Relaxed structures: Fm-3m SrF2(110) on P4/nmm LaCuOSe(102)

2 cells of SrF2(110) on 1 of LaCuOSe(102), with [1-10] along [010]; the film is strained by +3.2% and −1.0% in the plane and −0.8% along its normal. The learned potential PET-MAD placed the film on the substrate, for up to three pairs of terminations. DFT then relaxed up to 6 Å on each side of the interface, with the rest of the substrate held and the rest of the film rigid, and the same atoms of each slab alone.

The interface (14 Cu, 36 F, 14 La, 14 O, 14 Se and 18 Sr atoms), relaxed in r2SCAN+rVV10:
110
Lattice="4.0426 0 0 0 11.9122 0 0 0 51.2" pbc="T T F"
O 0 1.399 6.895
Se 4.042 9.895 7.253
Cu 0.002 7.51 7.413
La 2.017 0.488 7.643
La 4.041 3.62 7.571
Se 2.021 6.237 7.65
O 2.021 2.746 8.338
Cu 2.023 8.868 8.338
Cu 0.005 10.063 9.718
O 4.042 4.103 9.821
Se 0.002 0.611 10.277
La 4.042 6.408 10.444
La 2.019 3.207 10.692
Se 2.024 8.999 10.802
O 2.022 5.494 11.275
Cu 2.024 11.438 11.255
Cu 0 0.937 12.752
O 0 6.893 12.752
Se 0 3.389 13.239
La 0 9.172 13.398
La 2.021 5.986 13.591
Se 2.021 11.77 13.75
Cu 2.021 2.309 14.237
O 2.021 8.265 14.237
Cu 0 3.681 15.721
O 0 9.637 15.721
Se 0 6.133 16.208
La 0 0.004 16.367
La 2.021 8.729 16.56
Se 2.021 2.601 16.719
Cu 2.021 5.053 17.206
O 2.021 11.009 17.206
O 0 0.469 18.69
Cu 0 6.425 18.69
Se 0 8.876 19.177
La 0 2.748 19.336
La 2.021 11.473 19.529
Se 2.021 5.345 19.688
O 2.021 1.84 20.174
Cu 2.021 7.797 20.174
O 0 3.244 21.654
Cu 0.016 9.146 21.657
Se 0.005 11.596 22.117
La 0.004 5.502 22.373
La 2.022 2.337 22.464
Se 2.037 8.096 22.684
O 2.023 4.58 23.204
Cu 2.011 10.559 23.243
Cu 4.021 11.526 24.573
O 0.021 5.917 24.73
Cu 1.944 1.043 25.198
Se 3.978 2.328 25.231
La 0.057 8.219 25.345
La 2.013 5.026 25.564
Se 2.047 10.688 25.782
O 2.076 7.334 26.079
F 1.706 3.876 27.735
F 0.15 8.892 27.966
Sr 2.34 1.564 28.131
F 0.145 6.114 28.137
F 0.321 0.481 28.431
Sr 2.178 7.535 28.436
F 2.493 2.993 30.111
Sr 0.406 4.559 30.051
Sr 0.3 10.583 30.096
F 2.336 0.08 30.188
F 2.312 9.109 30.23
F 2.372 5.981 30.274
F 0.397 3.103 32.13
F 0.356 0.106 32.173
Sr 2.396 1.588 32.17
F 0.356 6.062 32.157
Sr 2.373 7.554 32.224
F 0.338 9.041 32.166
F 2.385 0.109 34.191
F 2.385 3.087 34.191
Sr 0.364 4.576 34.191
F 2.385 6.065 34.191
F 2.385 9.043 34.191
Sr 0.364 10.532 34.191
F 0.364 0.109 36.215
Sr 2.385 1.598 36.215
F 0.364 3.087 36.215
F 0.364 6.065 36.215
Sr 2.385 7.554 36.215
F 0.364 9.043 36.215
F 2.385 0.109 38.239
F 2.385 3.087 38.239
Sr 0.364 4.576 38.239
F 2.385 6.065 38.239
F 2.385 9.043 38.239
Sr 0.364 10.532 38.239
Sr 2.385 1.597 40.239
Sr 2.385 7.553 40.239
F 0.365 0.104 40.276
F 0.365 3.089 40.276
F 0.365 6.06 40.276
F 0.365 9.045 40.276
F 2.385 0.104 42.262
F 2.385 3.091 42.261
F 2.385 6.06 42.262
F 2.385 9.048 42.261
Sr 0.362 4.576 42.363
Sr 0.362 10.532 42.363
Sr 2.386 1.597 44.145
Sr 2.386 7.553 44.145
F 0.367 0.215 44.296
F 0.366 2.979 44.29
F 0.367 6.171 44.296
F 0.366 8.936 44.29

The strained slab of Fm-3m SrF2(110) alone (36 F and 18 Sr atoms), relaxed in r2SCAN+rVV10:
54
Lattice="4.0426 0 0 0 11.9122 0 0 0 30.24" pbc="T T F"
F 0.382 0.251 7.041
F 0.381 3.015 7.047
F 0.382 6.207 7.04
F 0.382 8.975 7.043
Sr 2.402 1.632 7.19
Sr 2.403 7.59 7.191
Sr 0.379 4.612 8.967
Sr 0.379 10.568 8.97
F 2.401 0.139 9.073
F 2.402 3.128 9.074
F 2.402 6.095 9.073
F 2.401 9.084 9.075
F 0.38 0.14 11.061
Sr 2.4 1.633 11.096
F 0.38 3.124 11.061
F 0.38 6.097 11.06
Sr 2.401 7.588 11.095
F 0.38 9.081 11.06
F 2.401 0.144 13.095
F 2.401 3.122 13.095
Sr 0.38 4.611 13.095
F 2.401 6.1 13.095
F 2.401 9.078 13.095
Sr 0.38 10.567 13.095
F 0.38 0.144 15.12
Sr 2.401 1.633 15.12
F 0.38 3.122 15.12
F 0.38 6.1 15.12
Sr 2.401 7.589 15.12
F 0.38 9.078 15.12
F 2.401 0.144 17.144
F 2.401 3.122 17.144
Sr 0.38 4.611 17.144
F 2.401 6.1 17.144
F 2.401 9.078 17.144
Sr 0.38 10.567 17.144
Sr 2.401 1.633 19.144
Sr 2.401 7.589 19.144
F 0.38 0.14 19.181
F 0.38 3.124 19.18
F 0.38 6.096 19.181
F 0.38 9.081 19.18
F 2.401 0.139 21.166
F 2.401 3.127 21.165
F 2.401 6.095 21.166
F 2.401 9.083 21.165
Sr 0.378 4.612 21.268
Sr 0.378 10.568 21.268
Sr 2.402 1.632 23.05
Sr 2.402 7.588 23.05
F 0.382 0.251 23.201
F 0.382 3.015 23.195
F 0.382 6.207 23.201
F 0.382 8.971 23.195
